Relaxed structures: P-31m CaSb2O6(11-20) on Fd-3m Si(111)

2 cells of CaSb2O6(11-20) on 7 of Si(111), with [1-10-1] along [2-31]; the film is strained by +1.8% and −3.3% in the plane and +1.2% along its normal. The learned potential PET-MAD placed the film on the substrate, for up to three pairs of terminations. DFT then relaxed up to 6 Å on each side of the interface, with the rest of the substrate held and the rest of the film rigid, and the same atoms of each slab alone.

The interface (14 Ca, 7 H, 84 O, 28 Sb and 112 Si atoms), relaxed in r2SCAN+rVV10:
245
Lattice="-1.9202 9.9774 0 -7.6806 -6.6516 0 0 0 57.6" pbc="T T F"
H -5.749 -3.32 6.89
H -7.669 0.006 6.89
H -3.829 0.006 6.89
H -9.589 3.332 6.89
H -5.749 3.332 6.89
H -1.909 3.332 6.89
H -3.829 6.657 6.89
Si -5.752 -3.322 8.384
Si -7.672 0.004 8.384
Si -3.832 0.004 8.384
Si -9.592 3.33 8.384
Si -5.752 3.33 8.384
Si -1.911 3.33 8.384
Si -3.832 6.655 8.384
Si -7.673 -2.215 9.14
Si -3.833 -2.215 9.14
Si -5.753 1.111 9.14
Si -1.913 1.111 9.14
Si -7.673 4.437 9.14
Si -3.833 4.437 9.14
Si -1.912 7.763 9.14
Si -7.671 -2.214 11.489
Si -3.831 -2.214 11.489
Si -5.751 1.112 11.489
Si -1.911 1.112 11.489
Si -7.671 4.438 11.489
Si -3.831 4.438 11.489
Si -1.911 7.764 11.489
Si -7.671 -4.431 12.269
Si -5.751 -1.106 12.269
Si -1.911 -1.106 12.269
Si -7.671 2.22 12.269
Si -3.831 2.22 12.269
Si -5.751 5.546 12.269
Si -1.91 5.546 12.269
Si -7.681 -4.434 14.616
Si -5.76 -1.109 14.616
Si -1.92 -1.109 14.616
Si -7.681 2.217 14.616
Si -3.84 2.217 14.616
Si -5.76 5.543 14.616
Si -1.92 5.543 14.616
Si -5.76 -3.326 15.399
Si -7.681 0 15.399
Si -3.84 0 15.399
Si 0 0 15.399
Si -5.76 3.326 15.399
Si -1.92 3.326 15.399
Si -3.84 6.652 15.399
Si -5.76 -3.326 17.751
Si -7.681 0 17.751
Si -3.84 0 17.751
Si 0 0 17.751
Si -5.76 3.326 17.751
Si -1.92 3.326 17.751
Si -3.84 6.652 17.751
Si -7.681 -2.217 18.535
Si -3.84 -2.217 18.535
Si -5.76 1.109 18.535
Si -1.92 1.109 18.535
Si -7.681 4.434 18.535
Si -3.84 4.434 18.535
Si -1.92 7.76 18.535
Si -7.681 -2.217 20.887
Si -3.84 -2.217 20.887
Si -5.76 1.109 20.887
Si -1.92 1.109 20.887
Si -7.681 4.434 20.887
Si -3.84 4.434 20.887
Si -1.92 7.76 20.887
Si -7.681 -4.434 21.671
Si -5.76 -1.109 21.671
Si -1.92 -1.109 21.671
Si -7.681 2.217 21.671
Si -3.84 2.217 21.671
Si -5.76 5.543 21.671
Si -1.92 5.543 21.671
Si -7.681 -4.434 24.022
Si -5.76 -1.109 24.022
Si -1.92 -1.109 24.022
Si -7.681 2.217 24.022
Si -3.84 2.217 24.022
Si -5.76 5.543 24.022
Si -1.92 5.543 24.022
Si -5.76 -3.326 24.806
Si -7.681 0 24.806
Si -3.84 0 24.806
Si 0 0 24.806
Si -5.76 3.326 24.806
Si -1.92 3.326 24.806
Si -3.84 6.652 24.806
Si -5.736 -3.304 27.14
Si -7.683 0.019 27.135
Si -5.734 3.327 27.143
Si -3.834 -0.011 27.187
Si -0.074 0.014 27.177
Si -1.957 3.31 27.176
Si -3.826 6.652 27.171
Si -7.693 -2.218 27.835
Si -7.696 4.424 27.781
Si -5.762 1.11 27.923
Si -3.81 -2.232 28.001
Si -3.846 4.457 28.008
Si -1.902 7.772 27.958
Si -1.977 1.13 28.108
Si -7.658 -2.252 30.139
Si -7.635 4.413 30.072
Si -5.812 1.066 30.266
Si -1.856 7.684 30.319
Si -3.786 -2.212 30.381
Si -3.853 4.553 30.385
Si -1.8 1.018 30.541
Si -7.556 -4.445 30.857
Si -5.783 -1.178 31.019
Si -7.662 2.281 31.015
Si -5.879 5.516 31.114
Si -1.765 -1.212 31.214
Si -1.772 5.476 31.168
Si -4.317 2.476 31.343
O -2.855 1.753 31.625
O -5.915 -1.342 32.626
O -6.346 5.175 32.691
O -1.472 5.503 32.764
O -1.562 -1.278 32.854
O -4.914 2.747 32.867
Sb -6.911 3.318 33.434
Sb -6.956 -4.011 33.636
Sb -3.64 6.596 33.627
Sb -3.791 -0.827 33.72
Ca -7.394 -0.388 34.028
O -8.684 4.054 34
Ca -3.188 2.855 34.36
O -3.414 -2.631 34.454
O -7.191 1.757 34.69
O -1.004 2.621 34.678
O -3.569 4.995 34.923
O -5.306 -0.656 35.01
O -6.242 4.047 35.212
O -2.534 7.316 35.231
O -2.784 -0.016 35.399
O -6.365 -3.436 35.536
O -8.339 -1.38 35.768
O -4.54 1.987 35.834
Ca -0.594 -0.424 36.29
Sb -8.103 -3.223 36.425
Sb -6.365 2.442 36.374
Sb -2.487 5.687 36.398
Ca -6.198 6.212 36.413
Sb -4.418 0.147 36.524
O -2.303 3.774 37.016
O -6.222 0.63 37.215
O -0.44 1.721 37.406
O -8.03 2.75 37.365
O -4.321 -1.58 37.469
O -4.131 5.976 37.453
O -5.557 3.254 38.037
O -1.696 6.51 38.047
O -7.302 -2.551 38.116
O -3.444 0.786 38.135
O -5.42 -4.657 38.382
O -1.58 -1.331 38.382
Sb -7.231 -4.261 39.086
Sb -3.391 -0.935 39.086
Ca -7.216 -0.395 39.086
Ca -3.375 2.931 39.086
Sb -7.202 3.469 39.086
Sb -3.362 6.795 39.086
O -7.094 -6.112 39.787
O -3.254 -2.787 39.787
O -5.083 -0.667 40.078
O -7.168 1.752 40.073
O -1.243 2.659 40.078
O -3.327 5.078 40.073
O -6.47 -3.45 40.751
O -2.63 -0.124 40.751
O -6.308 4.107 40.756
O -2.467 7.433 40.756
O -8.301 -1.331 41.039
O -4.46 1.995 41.039
Ca -4.335 -3.721 41.743
Sb -8.162 -3.182 41.743
Ca -0.495 -0.395 41.743
Sb -4.322 0.144 41.743
Sb -6.271 2.39 41.744
Sb -2.431 5.716 41.744
O -6.134 0.539 42.444
O -2.294 3.865 42.444
O -4.287 -1.573 42.73
O -0.447 1.752 42.73
O -7.963 2.659 42.736
O -4.123 5.985 42.736
O -7.268 -2.545 43.413
O -3.428 0.781 43.413
O -5.51 3.201 43.408
O -1.67 6.527 43.408
O -5.42 -4.657 43.697
O -1.58 -1.331 43.697
Sb -7.231 -4.261 44.401
Sb -3.391 -0.935 44.401
Ca -7.216 -0.395 44.4
Ca -3.375 2.931 44.4
Sb -7.202 3.469 44.4
Sb -3.362 6.795 44.4
O -7.094 -6.112 45.101
O -3.254 -2.787 45.101
O -5.083 -0.667 45.393
O -7.168 1.752 45.388
O -1.243 2.659 45.393
O -3.327 5.078 45.388
O -6.47 -3.461 46.065
O -2.629 -0.135 46.065
O -6.297 4.105 46.062
O -2.457 7.431 46.062
O -8.282 -1.323 46.383
O -4.442 2.002 46.383
Ca -4.386 -3.768 47.059
Sb -8.149 -3.186 47.069
Ca -0.546 -0.443 47.059
Sb -4.308 0.14 47.069
Sb -6.265 2.402 47.067
Sb -2.425 5.728 47.067
O -6.13 0.543 47.747
O -2.29 3.869 47.747
O -4.318 -1.636 47.966
O -0.477 1.69 47.966
O -8.024 2.651 47.962
O -4.184 5.977 47.962
O -7.239 -2.646 48.765
O -3.399 0.68 48.765
O -5.599 3.234 48.759
O -1.759 6.56 48.759
O -5.512 -4.742 49.308
O -1.671 -1.416 49.308
Sb -7.458 -4.426 49.735
Sb -3.618 -1.1 49.735
Ca -7.114 -0.313 49.679
Ca -3.274 3.013 49.679
Sb -7.391 3.264 49.731
Sb -3.551 6.59 49.731
O -7.202 -6.211 50.517
O -3.362 -2.885 50.517
O -5.104 -0.594 50.71
O -7.1 1.718 50.701
O -1.264 2.732 50.71
O -3.26 5.044 50.701

The strained slab of P-31m CaSb2O6(11-20) alone (14 Ca, 84 O and 28 Sb atoms), relaxed in r2SCAN+rVV10:
126
Lattice="-1.9202 9.9774 0 -7.6806 -6.6516 0 0 0 32" pbc="T T F"
O -7.369 -2.54 7.057
O -3.529 0.786 7.057
O -5.532 3.096 7.057
O -1.692 6.422 7.057
O -5.306 -4.55 7.308
O -1.465 -1.224 7.308
Sb -7.067 -4.078 8.024
Sb -3.226 -0.752 8.024
Sb -7.011 3.616 8.024
Sb -3.17 6.942 8.024
Ca -7.351 -0.501 8.068
Ca -3.511 2.825 8.068
O -7.042 -6.054 8.406
O -3.202 -2.728 8.406
O -5.023 -0.743 8.989
O -7.259 1.838 8.99
O -1.182 2.582 8.989
O -3.418 5.163 8.99
O -6.452 -3.466 9.794
O -2.612 -0.141 9.794
O -6.316 4.138 9.793
O -2.476 7.464 9.793
O -8.361 -1.376 9.988
O -4.52 1.95 9.988
Ca -4.315 -3.692 10.678
Sb -8.216 -3.228 10.678
Ca -0.474 -0.366 10.678
Sb -4.376 0.097 10.678
Sb -6.332 2.358 10.678
Sb -2.492 5.684 10.678
O -6.205 0.492 11.337
O -2.365 3.818 11.337
O -4.326 -1.593 11.692
O -0.485 1.733 11.692
O -7.998 2.65 11.692
O -4.157 5.976 11.692
O -5.546 3.143 12.348
O -1.705 6.469 12.348
O -7.332 -2.562 12.35
O -3.492 0.764 12.35
O -5.434 -4.658 12.64
O -1.594 -1.332 12.64
Sb -7.244 -4.263 13.344
Sb -3.404 -0.937 13.344
Ca -7.229 -0.397 13.343
Ca -3.389 2.929 13.343
Sb -7.216 3.468 13.343
Sb -3.376 6.794 13.343
O -7.108 -6.114 14.045
O -3.268 -2.788 14.045
O -5.096 -0.668 14.336
O -7.181 1.751 14.331
O -1.256 2.658 14.336
O -3.341 5.077 14.331
O -6.484 -3.452 15.008
O -2.643 -0.126 15.008
O -6.321 4.106 15.013
O -2.481 7.431 15.013
O -8.314 -1.332 15.297
O -4.474 1.994 15.297
Ca -4.349 -3.722 16
Sb -8.176 -3.183 16
Ca -0.509 -0.397 16
Sb -4.336 0.142 16
Sb -6.284 2.389 16.001
Sb -2.444 5.715 16.001
O -6.148 0.538 16.702
O -2.308 3.863 16.702
O -4.301 -1.575 16.988
O -0.46 1.751 16.988
O -7.977 2.658 16.993
O -4.136 5.984 16.993
O -7.281 -2.546 17.67
O -3.441 0.78 17.67
O -5.524 3.2 17.665
O -1.683 6.526 17.665
O -5.434 -4.658 17.954
O -1.594 -1.332 17.954
Sb -7.244 -4.263 18.658
Sb -3.404 -0.937 18.658
Ca -7.229 -0.397 18.657
Ca -3.389 2.929 18.657
Sb -7.216 3.468 18.657
Sb -3.376 6.794 18.657
O -7.108 -6.114 19.359
O -3.268 -2.788 19.359
O -5.096 -0.668 19.65
O -7.181 1.751 19.645
O -1.256 2.658 19.65
O -3.341 5.077 19.645
O -6.483 -3.462 20.323
O -2.643 -0.136 20.323
O -6.311 4.104 20.32
O -2.47 7.429 20.32
O -8.296 -1.325 20.641
O -4.456 2.001 20.641
Ca -4.399 -3.77 21.316
Sb -8.162 -3.187 21.327
Ca -0.559 -0.444 21.316
Sb -4.322 0.138 21.327
Sb -6.278 2.401 21.324
Sb -2.438 5.727 21.324
O -6.143 0.541 22.004
O -2.303 3.867 22.004
O -4.331 -1.637 22.223
O -0.491 1.688 22.223
O -8.037 2.649 22.219
O -4.197 5.975 22.219
O -7.253 -2.648 23.022
O -3.412 0.678 23.022
O -5.613 3.232 23.016
O -1.773 6.558 23.016
O -5.525 -4.743 23.566
O -1.685 -1.417 23.566
Ca -7.128 -0.315 23.937
Ca -3.288 3.011 23.937
Sb -7.472 -4.427 23.992
Sb -3.631 -1.101 23.992
Sb -7.404 3.263 23.988
Sb -3.564 6.589 23.988
O -7.216 -6.213 24.774
O -3.376 -2.887 24.774
O -5.118 -0.596 24.967
O -7.113 1.717 24.959
O -1.278 2.73 24.967
O -3.273 5.042 24.959
